Relaxed structures: amorphous Sb20Si17As11Se52

A learned potential made each cell by melting and quenching, and set its density. DFT then relaxed only the atoms.

A cell of the glass (As9Sb17Se43Si14), relaxed in r2SCAN-D3:
83
Lattice="13.7412 0 0 0 13.7412 0 0 0 13.7412" pbc="T T T"
Se 12.597 6.511 0.144
Se 11.997 0.777 0.398
Se 1.001 3.39 0.531
Se 9.104 12.814 1.086
Si 0.413 7.853 1.177
Sb 6.906 11.392 1.201
Se 2.608 12.034 1.471
Si 13.571 5.037 1.581
Si 13.232 2.121 1.723
Se 13.22 9.783 1.873
Se 9.375 9.231 2.113
Se 5.56 7.988 2.156
Se 7.424 2.065 2.325
Se 12.077 3.829 2.778
Se 8.557 5.542 2.836
Se 1.227 6.418 2.757
Si 8.598 0.225 2.995
Se 4.964 4.486 2.977
Sb 2.862 9.716 3.073
Se 0.447 0.767 3.286
Si 6.421 6.226 3.298
Si 9.418 7.509 3.595
Se 4.172 1.052 3.673
Si 5.855 2.579 3.931
Sb 2.122 2.604 4.107
Se 11.629 7.277 4.204
Se 10.378 0.769 4.32
Se 7.484 12.56 4.419
As 5.024 10.315 4.533
Se 1.423 10.724 4.919
Se 8.336 8.342 5.415
Se 10.68 11.08 5.528
As 6.501 6.802 5.607
Si 9.348 12.986 5.706
As 4.528 8.261 5.837
As 3.438 11.811 5.757
Se 6.449 2.886 6.115
Se 10.14 4.617 6.312
Si 11.506 6.423 6.343
Sb 13.072 3.061 6.436
Se 1.844 2.296 6.663
Se 13.616 5.618 6.894
Sb 6.103 0.412 7.061
Si 11.374 10.305 7.56
Se 8.657 0.024 7.713
Si 5.283 9.322 7.871
Se 13.61 10.796 7.941
As 10.894 8.006 8.026
Se 7.402 10.101 8.031
Se 3.761 11.054 8.009
Se 12.148 2.035 8.636
Sb 9.542 3.881 8.81
Se 7.654 5.745 8.77
Sb 3.748 6.048 8.809
Se 10.45 11.357 9.363
Se 5.289 0.759 9.463
Sb 12.929 7.184 9.556
Sb 1.945 8.144 9.557
Sb 7.932 8.118 9.755
As 5.158 8.069 9.864
Sb 6.194 3.28 9.983
Si 12.636 11.104 9.987
Sb 2.168 13.15 10.329
Sb 12.996 3.319 10.759
As 10.899 5.042 10.841
Se 2.357 5.982 10.972
Se 10.04 0.546 11.132
Se 13.39 12.925 11.104
Se 12.752 9.261 11.341
Se 3.353 11.163 11.605
Sb 7.801 2.25 12.126
Si 11.222 2.026 12.277
Se 5.52 3.84 12.372
Se 2.611 0.808 12.483
As 7.27 10.051 12.674
As 9.845 3.887 12.83
Se 7.836 6.457 12.955
Sb 5.699 7.87 13.193
Sb 9.402 8.524 13.306
Si 3.718 12.718 13.265
Se 2.1 8.472 13.525
Sb 0.841 10.726 13.521
Se 5.797 13.383 13.613

A cell of the glass (As9Sb15Se41Si13), relaxed in r2SCAN-D3:
78
Lattice="13.4555 0 0 0 13.4555 0 0 0 13.4555" pbc="T T T"
Si 8.079 12.177 0.028
Sb 4 10.579 0.057
Se 9.837 0.206 0.185
Se 0.189 2.668 0.215
Sb 2.222 13.044 0.182
Se 11.633 6.466 0.528
Se 7.853 7.109 0.564
Si 9.528 5.606 0.77
Se 9.086 10.337 0.88
Si 5.035 1.003 1.001
Se 12.71 10.847 0.992
Si 10.69 11.876 1.374
Se 6.327 12.545 1.485
Se 6.004 2.939 1.558
Sb 12.707 4.536 1.887
Se 4.117 8.93 2.026
Se 1.52 5.687 2.107
Se 3.235 0.567 2.348
Si 7.679 6.739 2.81
Se 9.166 4.936 2.938
Si 12.688 10.924 3.312
Sb 7.603 1.886 3.41
Se 11.008 12.471 3.547
Se 5.635 6.184 3.608
Se 8.219 8.62 3.924
As 4.676 10.25 3.937
Se 12.063 8.874 4.099
Se 1.165 11.786 4.132
Se 5.967 0.296 4.812
Se 3.403 3.654 4.789
Sb 5.991 8.265 5.201
Sb 2.487 9.976 5.524
Sb 3.405 0.908 5.78
Sb 0.462 4.382 5.802
Se 9.466 0.882 6.072
Se 0.369 1.779 6.19
Si 11.719 9.485 6.305
Sb 7.155 2.061 6.395
Se 8.014 10.695 6.567
As 12.223 11.773 6.82
Se 11.445 4.432 6.892
Si 3.72 4.095 6.951
Sb 4.313 11.679 6.982
Se 9.04 7.092 7.241
Se 5.668 5.264 7.282
Si 9.661 9.303 7.349
Si 8.717 12.708 7.533
Se 1.945 5.315 7.719
As 12.92 7.92 7.659
Se 3.905 2.054 8.048
Si 11.096 6.385 7.984
As 12.784 1.473 8.345
As 0.503 10.921 8.286
Se 6.973 0.181 8.551
As 10.689 12.228 8.75
Se 8.428 3.421 9.338
Sb 1.15 13.263 9.425
Se 3.776 11.337 9.5
Se 3.864 7.42 9.624
Sb 5.502 9.441 9.556
As 10.215 9.99 9.565
Sb 6.046 4.524 9.746
As 12.632 9.32 9.672
Se 0.394 3.065 9.844
Se 11.134 6.06 10.301
Se 7.374 6.558 10.624
Si 9.121 5.092 10.7
Se 7.207 11.87 11.407
Se 13.064 13.115 11.507
Sb 12.171 2.147 11.579
Se 1.313 5.814 11.575
Si 2.962 7.381 11.711
As 6.214 9.804 12.145
Se 2.022 9.373 12.311
Se 4.046 0.96 12.382
Se 9.196 3.928 12.707
Se 4.464 6.547 13.185
Sb 2.668 4.629 13.453

A cell of the glass (As8Sb16Se41Si14), relaxed in r2SCAN-D3:
79
Lattice="13.5143 0 0 0 13.5143 0 0 0 13.5143" pbc="T T T"
Sb 7.715 3.85 0.018
Si 1.97 4.959 0.219
Sb 0.007 1.798 0.366
Si 9.774 2.226 0.372
Se 6.073 0.305 0.498
Se 1.497 7.113 0.802
Si 6.528 11.708 1.212
Se 10.745 10.901 1.326
Se 11.302 5.173 1.436
As 4.473 10.44 1.5
Sb 3.984 1.549 1.598
Se 5.728 8.397 1.829
Se 1.279 3.493 1.871
Sb 13.049 11.56 2.224
Se 2.465 13.128 2.454
As 12.533 0.706 2.633
Se 7.578 4.027 2.596
Sb 9.894 1.414 2.896
Si 1.886 6.86 3.04
Se 3.725 5.509 3.07
Si 9.524 10.508 3.226
Se 7.578 11.802 3.247
Sb 10.021 4.198 3.507
Se 9.367 8.328 3.61
Se 2.245 8.949 3.892
Se 4.898 2.015 4.013
Se 0.089 6.101 4.243
Sb 1.123 1.092 4.341
Se 6.723 6.753 4.649
As 12.685 10.724 4.754
Se 10.459 11.569 5.036
Sb 3.368 3.813 5.064
Sb 7.563 9.038 5.672
Sb 0.722 8.048 5.822
Se 7.447 3.176 6.245
Sb 13.315 12.943 6.294
Sb 5.738 5.183 6.372
As 3.697 12.901 6.49
Se 9.982 1.136 6.583
Se 13.459 2.761 6.616
Se 7.356 12.632 6.706
Se 2.881 6.789 6.757
Se 5.002 9.541 7.031
Se 4.13 1.592 7.432
Si 11.516 2.272 7.634
Sb 8.931 7.313 7.563
Si 5.419 11.65 7.571
As 1.834 12.362 8.004
Se 10.486 4.251 8.224
Si 8.418 3.366 8.261
Se 13.329 5.746 8.648
Sb 6.386 6.765 8.707
Sb 1.947 1.462 8.841
Si 2.019 6.288 8.778
Si 7.75 12.831 8.899
Se 11.834 9.134 9.036
Se 3.501 4.584 9.251
Se 9.744 11.978 9.599
Se 8.073 1.524 9.821
Se 12.082 1.484 9.825
Se 7.197 4.536 9.831
Se 5.87 12.001 9.826
As 9.615 8.501 9.886
Si 13.145 7.58 10.063
Se 1.871 8.116 10.149
Si 10.141 0.539 10.449
Sb 10.217 6.118 11.132
Se 3.441 1.462 11.175
Si 3.05 3.665 11.319
Se 0.923 4.366 11.783
Se 6.833 7.202 11.926
Se 12.338 7.246 12.146
Se 9.969 0.232 12.701
Se 4.194 9.942 12.65
Se 4.137 4.667 13.071
Se 7.787 10.633 13.144
As 11.572 3.538 13.241
Si 6.192 8.972 13.194
As 8.729 6.408 13.37

A cell of the glass (As9Sb15Se40Si13), relaxed in r2SCAN-D3:
77
Lattice="13.3941 0 0 0 13.3941 0 0 0 13.3941" pbc="T T T"
Se 0.368 2.244 0.062
Sb 0.108 12.965 0.274
Sb 7.603 3.397 0.396
Sb 10.48 3.46 0.586
Se 2.72 7.96 0.894
Se 10.56 11.204 1.093
Se 9.894 1.038 1.219
Sb 5.283 0.748 1.554
Si 11.864 9.56 1.554
Sb 5.65 10.338 1.794
Se 7.194 12.414 1.792
Sb 3.308 12.086 1.995
Se 9.954 6.317 2.252
As 7.629 7.007 2.404
Se 0.408 10.288 2.549
Se 4.512 4.767 2.56
Se 13.337 6.496 2.727
Si 1.399 8.261 2.739
Sb 7.077 4.459 3.067
Si 11.48 7.842 3.094
Se 1.721 2.447 3.226
Sb 11.442 0.632 3.258
Si 3.786 3.128 3.97
Se 5.364 1.489 4.097
Se 8.657 9.679 4.367
Se 2.888 8.013 4.45
Si 7.934 7.497 4.705
As 9.487 13.014 4.737
As 9.901 2.051 4.88
Se 11.955 8.34 5.304
Se 4.918 11.203 5.251
Se 1.391 11.579 5.268
Si 1.1 2.98 5.376
Se 12.773 4.463 5.646
Si 2.962 10.021 5.576
Se 9.369 6.017 5.693
Si 10.287 9.769 5.963
Se 3.139 3.761 6.093
Se 6.133 7.272 6.094
Se 11.067 11.912 6.262
Se 0.252 1.122 6.393
Sb 3.392 12.995 6.406
Sb 11.531 2.556 6.924
Se 6.79 3.537 6.95
Si 7.532 5.671 7
Se 3.018 9.386 7.757
Sb 7.547 11.773 7.77
Se 9.372 9.057 7.929
Se 5.844 0.397 8.24
Se 1.299 6.194 8.316
As 2.555 11.604 8.572
Se 8.077 5.989 9.167
As 6.164 10.127 9.321
Sb 7.177 3.577 9.585
As 9.263 12.719 9.612
Se 0.579 2.805 9.747
As 4.502 3.896 9.832
Sb 10.631 10.391 9.835
Sb 12.901 5.124 9.885
As 4.732 6.359 10.034
Sb 4.72 12.236 10.064
Si 2.416 6.754 10.205
Se 1.982 8.909 10.864
Se 12.634 13.073 11.211
Si 7.334 10.494 11.346
Se 10.728 3.035 11.373
Si 12.737 1.931 11.478
Se 9.163 9.149 11.541
Se 8.01 12.671 11.644
Se 1.214 5.653 11.97
Se 4.326 3.633 12.252
Se 7.48 5.534 12.333
As 5.092 5.917 12.487
Se 5.597 9.708 12.629
Si 1.093 7.925 12.698
Se 12.331 8.494 12.898
Se 2.474 12.172 12.924

A cell of the glass (As9Sb17Se43Si14), relaxed in r2SCAN-D3:
83
Lattice="13.7412 0 0 0 13.7412 0 0 0 13.7412" pbc="T T T"
Si 12.706 8.241 0.012
Se 5.235 7.17 0.075
Se 0.76 6.896 0.261
Sb 10.023 0.622 0.691
Se 8.859 5.743 0.892
As 11.211 3.021 1.028
As 6.834 8.55 1.184
Se 5.588 10.556 1.281
Se 11.066 8.343 1.601
As 3.306 9.983 1.944
Se 1.064 13.161 1.952
Sb 0.89 2.138 2.052
Se 11.255 12.207 2.702
Sb 3.081 5.813 2.757
Sb 3.515 12.477 2.938
As 5.66 5.125 3.04
As 12.213 2.511 3.226
Se 12.593 4.91 3.379
Se 8.571 2.925 3.45
Si 13.275 12.226 3.521
Sb 6.292 7.654 3.656
Se 7.603 13.136 3.68
Se 0.517 10.191 4.007
Sb 3.55 8.384 4.091
Se 8.996 6.485 4.213
Si 7.258 1.431 4.594
Se 5.089 2.129 4.801
Se 2.264 4.433 4.878
Sb 9.833 13.557 5.09
Si 5.869 4.287 5.227
Si 0.065 4.83 5.315
Se 7.207 9.45 5.325
Se 3.436 12.126 5.5
Se 13.603 13.303 5.504
Sb 8.477 4.298 5.764
Si 1.264 11.493 5.771
Sb 11.188 9.927 6.121
Sb 9.104 7.963 6.349
Se 13.102 3.11 6.635
Se 8.136 1.334 6.689
Se 4.724 5.524 6.768
Se 13.395 6.586 6.754
Se 9.391 11.647 6.768
As 6.745 6.313 7.82
Se 3.586 8.663 7.842
Se 0.633 10.856 7.869
Si 12.775 4.83 8.141
Se 2.717 2.946 8.196
Sb 6.017 9.452 8.388
Se 5.205 12.08 8.39
Se 10.624 5.044 8.867
Sb 11.55 9.069 8.927
Si 2.207 9.804 9.213
Se 13.73 0.735 9.343
Se 6.173 2.818 9.628
Se 9.046 9.167 9.744
Se 8.336 12.934 9.667
Si 6.322 5.134 9.777
Si 1.21 2.553 9.868
Si 3.997 3.315 10.043
Se 11.769 11.389 10.113
As 0.167 4.65 10.218
Sb 11.362 1.166 10.339
Se 1.05 8.23 10.377
Si 9.554 11.237 10.566
Si 4.929 11.599 10.557
Se 4.227 5.515 10.67
Se 2.634 11.429 10.837
Se 5.868 9.599 11.034
Sb 11.516 3.986 11.133
Se 7.984 5.755 11.223
Se 2.729 2.201 11.589
Si 7.75 13.284 11.828
Se 11.452 7.428 12.016
Se 5.476 13.23 12.093
Se 8.416 1.603 12.54
Sb 1.971 8.948 12.737
Sb 12.356 0.085 12.812
Se 8.974 11.558 12.791
Sb 6.735 5.027 13.355
As 13.292 2.507 13.502
As 9.563 7.805 13.511
Se 13.616 10.303 13.48

A cell of the glass (As9Sb17Se43Si14), relaxed in r2SCAN-D3:
83
Lattice="13.7412 0 0 0 13.7412 0 0 0 13.7412" pbc="T T T"
Si 0.297 10.652 0.319
Sb 11.825 1.89 0.506
Se 7.113 3.342 1.129
As 0.975 7.32 1.284
Se 6.299 9.692 1.277
Se 12.976 8.985 1.432
Se 3.43 2.335 1.47
As 3.009 8.676 1.451
Se 0.528 12.518 1.615
Se 4.354 12.63 1.638
Sb 7.214 5.813 1.933
Sb 8.547 13.268 1.903
Si 5.258 3.262 2.437
Si 2.443 12.003 2.729
As 10.846 12.162 2.65
Sb 0.756 4.279 2.82
As 11.864 0.662 2.943
Se 11.878 4.313 2.893
Si 3.963 0.69 2.955
Se 9.628 1.68 2.967
Se 4.865 5.424 2.991
Se 9.522 8.923 3.013
Si 7.467 9.958 3.226
Se 2.588 9.89 3.544
Se 1.186 6.7 3.586
Se 5.607 1.749 4.138
Se 8.6 5.324 4.085
Se 7.235 11.977 4.147
Se 2.332 13.636 4.336
Se 6.45 8.346 4.519
Si 8.645 7.529 4.634
As 12.827 11.021 5.053
Sb 10.233 11.829 5.26
Sb 11.877 4.408 5.529
Sb 0.838 3.354 5.597
Sb 12.16 8.435 5.595
Sb 9.277 0.854 6.03
Se 11.585 1.947 6.323
As 9.754 7.829 6.677
Se 1.587 5.498 6.807
Sb 4.158 5.136 6.94
Sb 7.762 9.595 7.175
Si 13.659 11.619 7.161
Se 4.122 0.279 7.292
Se 2.104 10.895 7.309
Se 0.252 0.1 7.651
As 6.605 7.177 7.724
As 4.164 7.567 8.017
Sb 9.29 4.458 8.067
Si 2.288 13.004 8.203
Sb 13.388 8.421 8.272
Se 8.993 0.254 8.656
Se 12.393 10.75 8.818
Se 5.256 10.879 9.043
As 11.714 5.179 9.096
Se 4.642 3.821 9.151
Se 8.952 10.228 9.423
Si 9.21 2.323 9.597
Sb 5.076 13.465 9.622
Sb 8.243 6.547 9.684
Se 11.454 7.477 9.696
Se 1.05 3.631 9.799
Se 3.258 7.078 10.198
Si 2.962 4.803 10.332
Si 6.965 10.475 10.445
Se 2.637 13.205 10.445
Se 11.239 2.176 10.731
Se 7.439 2.34 11.06
Si 11.227 4.399 11.283
Sb 7.136 4.817 11.661
Se 6.5 8.666 11.798
Sb 10.608 11.727 11.917
Si 0.796 3.556 12.077
Se 13.162 11.272 12.073
Se 7.19 12.075 12.102
Se 2.855 4.499 12.608
Se 12.918 5.059 12.708
Se 9.571 5.214 12.658
Se 0.444 1.52 13.04
Si 7.591 10.092 13.22
Se 10.027 0.163 13.279
Se 2.419 10.09 13.371
Se 9.82 9.851 13.553
